Relaxed structures from a DFT study of an adatom of Ga on free-standing monolayer GaS

They can include metastable forms and reference structures, such as a clean host or a free molecule. Learned potentials proposed many of the starting structures, and made any amorphous part.

A slab (Ga73S72, charge +1), relaxed in HSE06:
145
Lattice="21.5908 0 0 -10.7954 18.6982 0 0 0 21" pbc="T T F"
S 0.01 2.084 7.191
S 3.603 2.081 7.235
S 7.198 2.079 7.238
S 10.793 2.079 7.238
S 14.388 2.081 7.234
S 17.981 2.084 7.192
S -1.8 5.216 7.2
S 1.804 5.197 7.235
S 5.4 5.196 7.238
S 8.996 5.195 7.24
S 12.591 5.196 7.238
S 16.187 5.198 7.234
S -3.601 8.316 7.232
S 0.002 8.316 7.232
S 3.6 8.311 7.238
S 7.197 8.31 7.24
S 10.794 8.31 7.24
S 14.391 8.311 7.238
S -5.399 11.426 7.236
S -1.8 11.428 7.234
S 1.799 11.427 7.236
S 5.398 11.425 7.238
S 8.996 11.423 7.238
S 12.594 11.425 7.237
S -7.194 14.538 7.232
S -3.598 14.543 7.234
S -0.001 14.543 7.234
S 3.595 14.539 7.232
S 7.196 14.537 7.235
S 10.795 14.537 7.235
S -8.977 17.649 7.2
S 5.379 17.649 7.2
S 8.996 17.647 7.191
S -5.392 17.659 7.232
S -1.799 17.66 7.236
S 1.793 17.659 7.232
Ga -1.8 3.131 8.212
Ga -10.783 18.691 8.212
Ga 7.184 18.691 8.212
Ga 7.201 0.002 8.301
Ga 10.791 0.002 8.301
Ga 1.802 3.118 8.275
Ga 5.407 3.122 8.302
Ga 8.996 3.12 8.304
Ga 12.585 3.122 8.302
Ga 16.188 3.119 8.275
Ga -3.601 6.242 8.285
Ga 0.001 6.242 8.285
Ga 3.608 6.239 8.302
Ga 7.2 6.235 8.306
Ga 10.791 6.235 8.306
Ga 14.384 6.239 8.302
Ga 5.4 9.348 8.304
Ga 8.996 9.345 8.306
Ga 12.592 9.348 8.304
Ga -5.401 9.352 8.301
Ga -1.799 9.354 8.297
Ga 1.802 9.352 8.301
Ga -7.196 12.461 8.301
Ga -3.599 12.466 8.301
Ga -0.001 12.466 8.301
Ga 3.597 12.462 8.301
Ga 7.197 12.455 8.302
Ga 10.795 12.454 8.302
Ga -8.99 15.576 8.285
Ga -5.394 15.58 8.297
Ga -1.8 15.582 8.301
Ga 1.795 15.58 8.297
Ga 5.39 15.576 8.285
Ga 8.996 15.578 8.275
Ga -7.188 18.696 8.285
Ga 3.59 18.696 8.285
Ga 3.611 0 10.748
Ga 14.381 0 10.748
Ga 1.853 3.148 10.746
Ga 16.138 3.148 10.745
Ga -1.8 3.162 10.663
Ga -3.605 6.243 10.748
Ga 0.006 6.244 10.748
Ga 8.996 15.519 10.745
Ga -8.99 15.571 10.748
Ga 5.391 15.571 10.748
Ga -10.756 18.676 10.663
Ga 7.157 18.676 10.663
Ga 7.201 0.002 10.763
Ga 10.792 0.002 10.763
Ga 5.414 3.124 10.765
Ga 8.996 3.12 10.767
Ga 12.578 3.124 10.765
Ga 3.613 6.243 10.765
Ga 7.201 6.235 10.769
Ga 10.791 6.235 10.769
Ga 14.379 6.243 10.765
Ga 5.4 9.348 10.767
Ga 8.996 9.344 10.769
Ga 12.591 9.348 10.767
Ga -5.401 9.352 10.763
Ga -1.799 9.353 10.759
Ga 1.802 9.352 10.763
Ga 7.195 12.448 10.765
Ga 10.797 12.448 10.765
Ga -7.196 12.462 10.763
Ga -3.598 12.466 10.763
Ga -0.001 12.466 10.763
Ga 3.597 12.462 10.763
Ga -5.395 15.58 10.759
Ga -1.799 15.582 10.763
Ga 1.796 15.58 10.759
S -0.026 2.063 11.759
S 3.6 2.076 11.828
S 7.198 2.077 11.835
S 10.794 2.077 11.835
S 14.391 2.076 11.828
S 18.017 2.063 11.759
S -1.8 5.18 11.806
S 1.798 5.197 11.828
S 5.399 5.195 11.837
S 8.996 5.194 11.837
S 12.593 5.195 11.837
S 16.194 5.197 11.828
S -3.598 8.305 11.826
S -0.001 8.306 11.826
S 3.598 8.312 11.835
S 7.197 8.311 11.837
S 10.795 8.311 11.837
S 14.394 8.312 11.835
S -5.398 11.427 11.831
S -1.8 11.425 11.83
S 1.799 11.427 11.831
S 5.396 11.426 11.835
S 8.996 11.425 11.837
S 12.596 11.426 11.835
S -7.201 14.546 11.826
S -3.6 14.544 11.83
S 0.001 14.544 11.83
S 3.602 14.547 11.826
S 7.194 14.543 11.828
S 10.798 14.543 11.828
S -9.009 17.667 11.806
S -5.403 17.661 11.826
S -1.799 17.66 11.831
S 1.804 17.661 11.826
S 5.41 17.667 11.806
S 8.996 17.69 11.759
Ga 19.791 1.039 13.809

A slab (Ga73S72, net moment 1 μB), relaxed in HSE06:
145
Lattice="21.5908 0 0 -10.7954 18.6982 0 0 0 21" pbc="T T F"
S 14.346 2.036 7.13
S 16.208 5.261 7.125
S 3.584 2.083 7.243
S 7.185 2.079 7.227
S 10.778 2.076 7.214
S 17.93 2.118 7.213
S 1.798 5.197 7.246
S 5.394 5.197 7.238
S 8.992 5.196 7.22
S 12.597 5.195 7.204
S -3.591 8.329 7.228
S 0.001 8.31 7.245
S 3.598 8.312 7.244
S 7.194 8.315 7.234
S 10.794 8.317 7.221
S 14.389 8.33 7.213
S -5.398 11.438 7.228
S -1.796 11.432 7.237
S 1.801 11.429 7.246
S 5.398 11.431 7.245
S 8.994 11.433 7.238
S 12.59 11.44 7.228
S -7.201 14.55 7.235
S -3.599 14.546 7.234
S 0 14.542 7.237
S 3.602 14.547 7.246
S 7.196 14.549 7.248
S 10.785 14.558 7.245
S 1.79 17.649 7.231
S -8.995 17.662 7.221
S -5.403 17.663 7.235
S -1.806 17.658 7.228
S -0.033 2.096 7.268
S -1.799 5.192 7.256
S 5.403 17.666 7.258
S 8.966 17.684 7.267
Ga 16.061 3.197 8.243
Ga 0.001 0.002 8.27
Ga 3.596 0.002 8.297
Ga 7.197 0.004 8.295
Ga 10.79 0.006 8.288
Ga 14.379 0.017 8.283
Ga 17.957 0.077 8.314
Ga 1.786 3.123 8.304
Ga 5.396 3.119 8.299
Ga 8.995 3.117 8.287
Ga 12.611 3.107 8.26
Ga 19.71 3.114 8.311
Ga -0.002 6.234 8.312
Ga 3.6 6.235 8.308
Ga 7.202 6.234 8.295
Ga 10.804 6.231 8.277
Ga 14.414 6.226 8.258
Ga 17.973 6.242 8.28
Ga 9 9.348 8.295
Ga -5.403 9.355 8.287
Ga -1.8 9.357 8.304
Ga 1.798 9.351 8.31
Ga 5.4 9.351 8.305
Ga 12.596 9.354 8.287
Ga -7.198 12.468 8.295
Ga -3.599 12.468 8.299
Ga -0.001 12.469 8.307
Ga 3.599 12.471 8.31
Ga 7.198 12.468 8.309
Ga 10.795 12.47 8.3
Ga -8.997 15.588 8.298
Ga -5.398 15.584 8.298
Ga -1.799 15.585 8.299
Ga 1.795 15.583 8.305
Ga 5.397 15.589 8.314
Ga 8.986 15.598 8.307
Ga 14.391 0.028 10.748
Ga 9.008 3.117 10.748
Ga 12.63 3.113 10.718
Ga 16.206 3.102 10.696
Ga 10.807 6.229 10.737
Ga 14.419 6.202 10.717
Ga 17.969 6.224 10.745
Ga 12.604 9.341 10.748
Ga 16.187 9.345 10.749
Ga -10.751 18.673 10.718
Ga 3.614 -0.002 10.76
Ga 7.206 0.004 10.757
Ga 10.797 0.011 10.75
Ga 17.971 0.062 10.776
Ga 1.855 3.138 10.768
Ga 5.418 3.119 10.761
Ga 19.732 3.107 10.775
Ga 0.001 6.23 10.77
Ga 3.608 6.239 10.771
Ga 7.209 6.234 10.756
Ga -1.803 9.348 10.764
Ga 5.403 9.35 10.767
Ga 9.004 9.343 10.757
Ga 1.798 9.35 10.771
Ga -7.193 12.459 10.757
Ga -3.598 12.464 10.761
Ga -0.001 12.468 10.768
Ga 3.6 12.471 10.772
Ga 7.2 12.459 10.771
Ga 10.805 12.45 10.761
Ga 9.007 15.531 10.771
Ga -8.985 15.573 10.761
Ga -5.391 15.58 10.759
Ga -1.796 15.586 10.761
Ga 1.8 15.589 10.765
Ga 5.402 15.589 10.772
S 0.02 2.065 11.791
S 3.623 2.075 11.837
S 7.209 2.08 11.824
S 10.803 2.086 11.805
S 14.401 2.089 11.815
S -1.808 5.191 11.82
S 1.807 5.198 11.845
S 5.408 5.196 11.828
S 9.008 5.196 11.813
S 12.608 5.189 11.786
S 16.193 5.177 11.81
S -3.604 8.306 11.815
S -0.001 8.308 11.835
S 3.602 8.313 11.836
S 7.203 8.31 11.826
S 10.802 8.304 11.813
S 14.395 8.299 11.803
S -5.396 11.424 11.823
S -1.8 11.427 11.831
S 1.8 11.429 11.835
S 5.4 11.427 11.836
S 9.003 11.421 11.829
S 12.602 11.418 11.824
S -7.19 14.54 11.826
S -3.595 14.543 11.826
S 0.001 14.547 11.832
S 7.2 14.54 11.846
S 10.812 14.528 11.837
S 3.602 14.55 11.836
S -8.983 17.655 11.834
S -5.39 17.659 11.825
S -1.795 17.663 11.823
S 1.8 17.669 11.817
S 5.397 17.674 11.823
S 9.02 17.655 11.797
S 18.159 1.986 12.07
Ga 19.962 0.953 13.875

A slab (Ga73S72, net moment 1 μB), relaxed in HSE06:
145
Lattice="21.5908 0 0 -10.7954 18.6982 0 0 0 21" pbc="T T F"
S 8.933 11.419 7.128
S 12.658 11.419 7.128
S 0 2.092 7.22
S 3.594 2.075 7.243
S 7.195 2.086 7.238
S 10.795 2.087 7.233
S 14.396 2.086 7.238
S 17.997 2.075 7.243
S -1.798 5.201 7.234
S 1.798 5.201 7.234
S 5.391 5.196 7.227
S 8.994 5.203 7.22
S 12.597 5.203 7.22
S 16.2 5.196 7.227
S -3.591 8.318 7.228
S 0 8.322 7.234
S 3.591 8.318 7.228
S 7.184 8.309 7.213
S 10.795 8.325 7.205
S 14.407 8.309 7.213
S -5.381 11.438 7.23
S -1.795 11.441 7.237
S 1.795 11.441 7.237
S 5.381 11.438 7.23
S 10.796 14.48 7.215
S -3.601 14.558 7.245
S 0 14.557 7.246
S 3.601 14.558 7.245
S -5.399 17.669 7.246
S -1.801 17.671 7.244
S 1.801 17.671 7.244
S 5.399 17.669 7.246
S -7.203 14.558 7.258
S 7.203 14.557 7.257
S -8.999 17.634 7.267
S 8.999 17.634 7.267
Ga 10.795 12.322 8.248
Ga 0 0.014 8.268
Ga 7.197 0.013 8.308
Ga 10.796 0.014 8.305
Ga 14.394 0.013 8.308
Ga -1.797 3.126 8.297
Ga 1.797 3.126 8.297
Ga 5.397 3.127 8.299
Ga 8.998 3.134 8.295
Ga 12.593 3.134 8.295
Ga 16.194 3.127 8.299
Ga -3.599 6.244 8.295
Ga 0 6.245 8.297
Ga 3.599 6.244 8.295
Ga 7.195 6.244 8.286
Ga 14.396 6.245 8.286
Ga 10.795 6.254 8.276
Ga -5.398 9.355 8.287
Ga -1.799 9.361 8.299
Ga 1.8 9.361 8.299
Ga 5.398 9.355 8.287
Ga 8.994 9.382 8.258
Ga 12.597 9.382 8.258
Ga -3.595 12.474 8.305
Ga 0 12.476 8.306
Ga 3.595 12.474 8.304
Ga 7.202 12.457 8.282
Ga 14.389 12.457 8.282
Ga 9.043 15.525 8.313
Ga 12.548 15.525 8.314
Ga -5.401 15.591 8.312
Ga -1.801 15.593 8.309
Ga 1.801 15.593 8.309
Ga 5.401 15.591 8.312
Ga -7.201 18.696 8.304
Ga 7.202 18.696 8.304
Ga 0.001 0.066 10.715
Ga 7.201 6.259 10.747
Ga 10.795 6.26 10.737
Ga 14.389 6.259 10.748
Ga 5.406 9.358 10.749
Ga 9.011 9.4 10.717
Ga 12.58 9.4 10.717
Ga 16.185 9.359 10.749
Ga 7.216 12.463 10.747
Ga 10.795 12.502 10.702
Ga 14.374 12.463 10.748
Ga 7.204 0.019 10.77
Ga 10.795 0.018 10.766
Ga 14.387 0.019 10.771
Ga 3.641 0.051 10.768
Ga 17.95 0.05 10.768
Ga -1.802 3.144 10.76
Ga 1.802 3.144 10.76
Ga 5.407 3.146 10.76
Ga 9 3.14 10.756
Ga 12.59 3.14 10.756
Ga 16.183 3.146 10.761
Ga -3.604 6.253 10.757
Ga 0 6.252 10.758
Ga 3.604 6.253 10.757
Ga -1.802 9.364 10.76
Ga 1.802 9.364 10.76
Ga -3.602 12.476 10.765
Ga 0 12.476 10.768
Ga 3.602 12.476 10.764
Ga 9.037 15.547 10.777
Ga 12.553 15.548 10.777
Ga -5.402 15.597 10.77
Ga -1.801 15.594 10.771
Ga 1.801 15.594 10.771
Ga 5.402 15.597 10.77
S 0 2.103 11.835
S 3.605 2.113 11.836
S 7.201 2.1 11.828
S 10.795 2.097 11.826
S 14.39 2.1 11.828
S 17.986 2.113 11.836
S -1.801 5.214 11.825
S 1.801 5.214 11.825
S 5.404 5.217 11.823
S 9.001 5.218 11.813
S 12.59 5.218 11.813
S 16.187 5.217 11.824
S -3.602 8.326 11.822
S 0 8.326 11.826
S 3.602 8.326 11.822
S 7.208 8.33 11.804
S 10.795 8.339 11.785
S 14.383 8.33 11.804
S -5.404 11.437 11.816
S -1.801 11.439 11.831
S 1.801 11.439 11.831
S 5.404 11.437 11.816
S 9.009 11.446 11.814
S 12.582 11.446 11.814
S -7.206 14.551 11.822
S -3.603 14.557 11.835
S 0 14.556 11.835
S 3.603 14.556 11.835
S 7.205 14.55 11.822
S -9.001 17.696 11.793
S -5.394 17.678 11.845
S -1.797 17.675 11.836
S 1.797 17.675 11.836
S 5.394 17.678 11.845
S 9.002 17.696 11.792
S 10.795 14.744 12.07
Ga 10.791 16.841 13.872

A slab (Ga73S72, charge -1), relaxed in HSE06:
145
Lattice="21.5908 0 0 -10.7954 18.6982 0 0 0 21" pbc="T T F"
S 14.314 2.032 7.054
S 16.18 5.304 7.073
S 7.184 2.077 7.236
S 10.775 2.077 7.207
S 8.965 5.192 7.207
S 12.575 5.202 7.174
S -3.599 8.334 7.225
S 7.165 8.303 7.23
S 10.77 8.322 7.186
S 14.372 8.371 7.163
S -1.789 11.429 7.241
S 8.976 11.432 7.221
S -5.393 11.457 7.205
S 12.58 11.461 7.187
S 0.017 14.542 7.247
S 7.189 14.543 7.25
S -7.193 14.562 7.222
S -3.584 14.553 7.229
S 10.786 14.568 7.226
S 1.813 17.649 7.236
S -8.991 17.664 7.236
S -5.394 17.668 7.246
S -1.791 17.66 7.227
S 3.575 2.074 7.274
S 17.915 2.087 7.266
S -1.847 5.137 7.339
S 1.759 5.163 7.306
S 5.36 5.183 7.263
S -0.021 8.27 7.287
S 3.569 8.285 7.269
S 1.793 11.406 7.264
S 5.381 11.414 7.252
S 3.61 14.54 7.261
S -0.053 2.089 7.38
S 5.452 17.679 7.355
S 8.946 17.701 7.381
Ga 12.62 3.104 8.23
Ga 16.016 3.217 8.169
Ga 10.782 6.234 8.246
Ga 14.393 6.268 8.203
Ga 12.573 9.375 8.241
Ga 7.21 0.002 8.301
Ga 10.809 0.006 8.285
Ga 14.396 0.046 8.285
Ga 5.386 3.101 8.322
Ga 8.995 3.117 8.285
Ga 3.557 6.208 8.347
Ga 7.176 6.222 8.296
Ga 17.937 6.242 8.305
Ga -1.814 9.349 8.318
Ga 1.771 9.324 8.338
Ga 5.372 9.333 8.314
Ga 8.978 9.345 8.274
Ga -5.411 9.37 8.26
Ga -7.202 12.477 8.267
Ga -3.593 12.473 8.29
Ga 0.001 12.467 8.317
Ga 3.589 12.459 8.322
Ga 7.184 12.464 8.306
Ga 10.784 12.48 8.271
Ga -8.997 15.592 8.297
Ga -5.388 15.586 8.294
Ga -1.785 15.589 8.3
Ga 1.813 15.589 8.318
Ga 5.405 15.58 8.347
Ga 8.985 15.579 8.325
Ga -7.201 18.695 8.327
Ga 1.781 3.093 8.402
Ga -0.058 6.184 8.373
Ga -10.777 18.686 8.356
Ga 17.969 0.127 8.494
Ga 19.678 3.06 8.514
Ga 16.321 3.352 10.586
Ga 10.842 0.019 10.746
Ga 9.05 3.117 10.744
Ga 12.725 3.117 10.695
Ga 10.787 6.23 10.704
Ga 14.36 6.304 10.665
Ga 8.984 9.335 10.734
Ga 12.572 9.375 10.699
Ga 16.165 9.388 10.722
Ga 10.803 12.446 10.731
Ga -7.197 12.47 10.728
Ga 7.239 0.002 10.762
Ga 14.465 0.073 10.752
Ga 5.434 3.097 10.783
Ga 18.826 3.183 10.841
Ga -0.097 6.135 10.829
Ga 3.555 6.202 10.809
Ga 7.186 6.22 10.757
Ga 17.908 6.311 10.782
Ga 1.762 9.313 10.798
Ga 5.375 9.327 10.775
Ga -1.814 9.358 10.778
Ga 7.188 12.446 10.768
Ga -3.588 12.475 10.752
Ga 0.007 12.476 10.777
Ga 3.587 12.453 10.784
Ga 9.036 15.481 10.774
Ga -8.969 15.565 10.761
Ga -5.371 15.579 10.755
Ga -1.771 15.595 10.761
Ga 1.831 15.607 10.778
Ga 5.415 15.564 10.801
Ga -10.708 18.676 10.793
Ga -7.163 18.682 10.795
Ga 1.839 3.061 10.865
Ga 18.078 0.049 11.012
S 12.596 5.21 11.735
S 0.051 2.016 11.808
S 7.26 2.077 11.827
S 10.877 2.103 11.78
S 14.567 2.161 11.754
S 5.397 5.182 11.84
S 9.005 5.198 11.803
S 16.074 5.342 11.814
S -0.044 8.274 11.849
S 7.192 8.299 11.82
S 10.792 8.308 11.777
S -3.644 8.394 11.833
S 14.35 8.372 11.77
S -1.797 11.446 11.835
S 1.787 11.41 11.847
S 5.391 11.405 11.838
S 9.002 11.407 11.805
S 12.595 11.428 11.795
S -5.404 11.455 11.803
S -7.168 14.528 11.813
S -3.572 14.549 11.822
S 10.843 14.483 11.836
S 0.023 14.561 11.835
S 9.108 17.523 11.841
S -5.345 17.646 11.831
S -1.753 17.672 11.822
S 1.851 17.701 11.811
S 3.686 2.046 11.886
S -1.961 5.195 11.866
S 1.766 5.165 11.893
S 3.581 8.293 11.857
S 3.601 14.526 11.854
S 7.211 14.502 11.861
S -8.926 17.601 11.871
S 5.393 17.63 11.859
S 18.425 1.689 12.58
Ga 20.467 0.988 13.946

A slab (Ga73S72, charge +1), relaxed in rev-vdW-DF2:
145
Lattice="21.6599 0 0 -10.83 18.7581 0 0 0 21" pbc="T T F"
S 0 2.118 7.15
S 3.62 2.09 7.201
S 7.225 2.086 7.22
S 10.83 2.084 7.223
S 14.435 2.086 7.22
S 18.039 2.09 7.2
S -1.809 5.22 7.213
S 1.809 5.22 7.214
S 5.418 5.214 7.22
S 9.026 5.211 7.223
S 12.633 5.211 7.222
S 16.241 5.214 7.22
S -3.612 8.339 7.223
S 0 8.34 7.221
S 3.611 8.339 7.223
S 7.22 8.337 7.223
S 10.83 8.335 7.222
S 14.439 8.337 7.223
S -5.414 11.461 7.223
S -1.805 11.463 7.224
S 1.805 11.463 7.224
S 5.414 11.461 7.223
S 9.023 11.458 7.22
S 12.636 11.458 7.22
S -7.214 14.581 7.213
S -3.607 14.588 7.221
S 0 14.589 7.224
S 3.607 14.588 7.221
S 7.213 14.581 7.213
S 10.83 14.578 7.2
S -8.996 17.699 7.151
S -5.405 17.714 7.214
S -1.803 17.716 7.223
S 1.802 17.716 7.223
S 5.404 17.714 7.213
S 8.995 17.699 7.15
Ga 0 0 8.119
Ga 3.618 0.003 8.269
Ga 7.229 0.004 8.312
Ga 10.83 0.002 8.317
Ga 14.43 0.004 8.312
Ga 18.042 0.003 8.268
Ga 1.811 3.132 8.269
Ga 5.427 3.134 8.306
Ga 9.03 3.13 8.315
Ga 12.629 3.13 8.315
Ga 16.232 3.134 8.306
Ga 19.848 3.132 8.268
Ga 0 6.26 8.305
Ga 3.618 6.259 8.312
Ga 7.226 6.255 8.315
Ga 10.83 6.253 8.316
Ga 14.434 6.255 8.315
Ga 18.042 6.259 8.312
Ga -1.806 9.381 8.315
Ga 1.806 9.381 8.315
Ga 5.417 9.378 8.317
Ga 9.026 9.373 8.315
Ga 12.634 9.373 8.315
Ga 16.243 9.378 8.317
Ga -3.609 12.503 8.315
Ga 0 12.505 8.317
Ga 3.608 12.503 8.316
Ga 7.218 12.495 8.312
Ga 10.83 12.491 8.305
Ga 14.441 12.495 8.312
Ga -5.409 15.628 8.305
Ga -1.803 15.631 8.316
Ga 1.802 15.631 8.316
Ga 5.408 15.628 8.305
Ga 9.023 15.623 8.268
Ga 12.636 15.623 8.268
Ga 0.001 0.001 10.552
Ga 3.651 0.028 10.734
Ga 18.008 0.029 10.732
Ga 1.85 3.148 10.733
Ga 19.81 3.148 10.733
Ga 9.029 15.581 10.733
Ga 12.63 15.582 10.733
Ga 7.23 0.005 10.773
Ga 10.83 0.003 10.778
Ga 14.429 0.005 10.773
Ga 5.44 3.141 10.769
Ga 9.031 3.131 10.777
Ga 12.628 3.131 10.777
Ga 16.22 3.141 10.768
Ga 0 6.257 10.764
Ga 3.619 6.259 10.773
Ga 7.227 6.256 10.777
Ga 10.83 6.253 10.778
Ga 14.432 6.256 10.777
Ga 18.04 6.259 10.773
Ga -1.806 9.38 10.776
Ga 1.805 9.38 10.776
Ga 5.417 9.378 10.778
Ga 9.025 9.371 10.776
Ga 12.634 9.371 10.776
Ga 16.242 9.378 10.778
Ga -3.61 12.504 10.776
Ga 0 12.505 10.778
Ga 3.609 12.505 10.776
Ga 7.219 12.494 10.773
Ga 10.83 12.476 10.768
Ga 14.44 12.494 10.773
Ga -5.412 15.63 10.764
Ga -1.804 15.632 10.776
Ga 1.804 15.632 10.776
Ga 5.411 15.63 10.764
S 0 2.038 11.769
S -9.066 17.739 11.77
S 9.066 17.74 11.768
S 3.614 2.087 11.854
S 7.222 2.086 11.87
S 10.83 2.085 11.873
S 14.437 2.086 11.87
S 18.045 2.087 11.854
S -1.804 5.198 11.857
S 1.803 5.198 11.857
S 5.417 5.212 11.87
S 9.026 5.211 11.872
S 12.634 5.211 11.873
S 16.242 5.212 11.87
S -3.61 8.335 11.871
S 0 8.329 11.867
S 3.609 8.335 11.871
S 7.22 8.337 11.873
S 10.83 8.336 11.873
S 14.439 8.337 11.873
S -5.417 11.465 11.871
S -1.806 11.463 11.871
S 1.806 11.463 11.871
S 5.416 11.465 11.871
S 9.025 11.46 11.87
S 12.635 11.46 11.869
S -7.23 14.597 11.857
S -3.617 14.593 11.867
S 0 14.591 11.871
S 3.616 14.593 11.867
S 7.23 14.597 11.857
S 10.83 14.584 11.854
S -5.427 17.721 11.857
S -1.807 17.716 11.871
S 1.807 17.717 11.871
S 5.426 17.721 11.857
Ga 21.654 -0.001 13.85

A slab (Ga73S72, net moment 1 μB), relaxed in rev-vdW-DF2:
145
Lattice="21.6599 0 0 -10.83 18.7581 0 0 0 21" pbc="T T F"
S 14.389 2.042 7.122
S 16.256 5.276 7.122
S -0.031 2.102 7.229
S 3.596 2.089 7.222
S 7.206 2.084 7.211
S 10.809 2.081 7.199
S 17.991 2.119 7.182
S -1.807 5.217 7.224
S 1.802 5.217 7.224
S 5.409 5.213 7.222
S 9.019 5.212 7.205
S 12.635 5.211 7.187
S -0.002 8.339 7.229
S 3.606 8.338 7.228
S 7.214 8.34 7.218
S 10.826 8.342 7.205
S -3.606 8.355 7.212
S 14.433 8.356 7.199
S -5.417 11.474 7.214
S -1.804 11.469 7.223
S 1.803 11.464 7.231
S 5.411 11.466 7.228
S 9.02 11.467 7.221
S 12.629 11.475 7.211
S -7.225 14.594 7.218
S -3.614 14.592 7.222
S -0.005 14.586 7.223
S 3.607 14.59 7.228
S 7.213 14.588 7.222
S 10.82 14.6 7.221
S -9.022 17.714 7.196
S -5.421 17.719 7.219
S -1.815 17.713 7.214
S 1.791 17.704 7.211
S 5.408 17.714 7.222
S 8.994 17.734 7.228
Ga -0.002 0.001 8.255
Ga 3.605 0.002 8.304
Ga 7.217 0.003 8.307
Ga 10.822 0.003 8.298
Ga 14.421 0.012 8.287
Ga 18.009 0.063 8.293
Ga 1.788 3.134 8.304
Ga 5.411 3.128 8.309
Ga 9.02 3.127 8.298
Ga 12.645 3.116 8.269
Ga 19.78 3.129 8.295
Ga 16.129 3.193 8.261
Ga 10.835 6.25 8.287
Ga 14.454 6.249 8.269
Ga -0.005 6.254 8.316
Ga 3.61 6.255 8.317
Ga 7.223 6.254 8.305
Ga 18.03 6.263 8.289
Ga -1.81 9.387 8.315
Ga 1.801 9.381 8.322
Ga 5.413 9.38 8.317
Ga 9.026 9.376 8.305
Ga 12.632 9.383 8.298
Ga 16.238 9.384 8.299
Ga -3.613 12.507 8.312
Ga -0.005 12.508 8.32
Ga 3.607 12.508 8.321
Ga 7.217 12.504 8.316
Ga 10.827 12.508 8.308
Ga 14.436 12.506 8.306
Ga -9.029 15.635 8.304
Ga -5.418 15.634 8.31
Ga -1.808 15.633 8.312
Ga 1.795 15.632 8.314
Ga 5.411 15.635 8.314
Ga 9.01 15.642 8.301
Ga 12.667 3.123 10.728
Ga 16.292 3.099 10.735
Ga 10.839 6.247 10.746
Ga 14.459 6.227 10.728
Ga -10.786 18.734 10.703
Ga 7.225 0.003 10.767
Ga 10.83 0.008 10.759
Ga 14.432 0.022 10.752
Ga 18.023 0.041 10.752
Ga 1.859 3.144 10.768
Ga 5.432 3.127 10.769
Ga 9.035 3.125 10.758
Ga 19.807 3.128 10.754
Ga -0.002 6.248 10.774
Ga 18.027 6.248 10.753
Ga 3.617 6.256 10.778
Ga 7.229 6.252 10.765
Ga -1.809 9.378 10.774
Ga 1.802 9.378 10.781
Ga 5.418 9.377 10.777
Ga 9.03 9.371 10.765
Ga 12.641 9.371 10.758
Ga 16.238 9.375 10.759
Ga -3.611 12.503 10.772
Ga -0.003 12.507 10.779
Ga 3.609 12.508 10.78
Ga 7.22 12.497 10.777
Ga 10.839 12.49 10.768
Ga 14.44 12.499 10.767
Ga -9.016 15.623 10.765
Ga -5.411 15.629 10.77
Ga -1.803 15.634 10.772
Ga 1.804 15.635 10.773
Ga 5.418 15.635 10.772
Ga 9.037 15.574 10.765
Ga -7.208 18.754 10.766
S 0.006 2.069 11.809
S 10.84 2.091 11.838
S 14.447 2.092 11.845
S 9.034 5.211 11.848
S 12.646 5.204 11.823
S 16.242 5.201 11.845
S 10.834 8.329 11.848
S 14.439 8.325 11.839
S 5.415 17.729 11.849
S 9.04 17.717 11.805
S 3.631 2.078 11.869
S 7.229 2.086 11.86
S -1.817 5.203 11.851
S 1.808 5.21 11.875
S 5.423 5.21 11.862
S -3.617 8.333 11.852
S -0.003 8.33 11.869
S 3.611 8.337 11.872
S 7.225 8.334 11.862
S -5.418 11.459 11.859
S -1.808 11.463 11.869
S 1.804 11.464 11.872
S 5.416 11.462 11.871
S 9.029 11.457 11.861
S 12.638 11.454 11.86
S -7.219 14.587 11.86
S -3.609 14.589 11.863
S -0.001 14.593 11.869
S 3.615 14.595 11.868
S 7.222 14.587 11.873
S 10.845 14.574 11.868
S -9.024 17.715 11.861
S -5.412 17.716 11.86
S -1.803 17.72 11.858
S 1.805 17.724 11.851
S 18.183 2.006 12.029
Ga 20.104 0.886 13.878
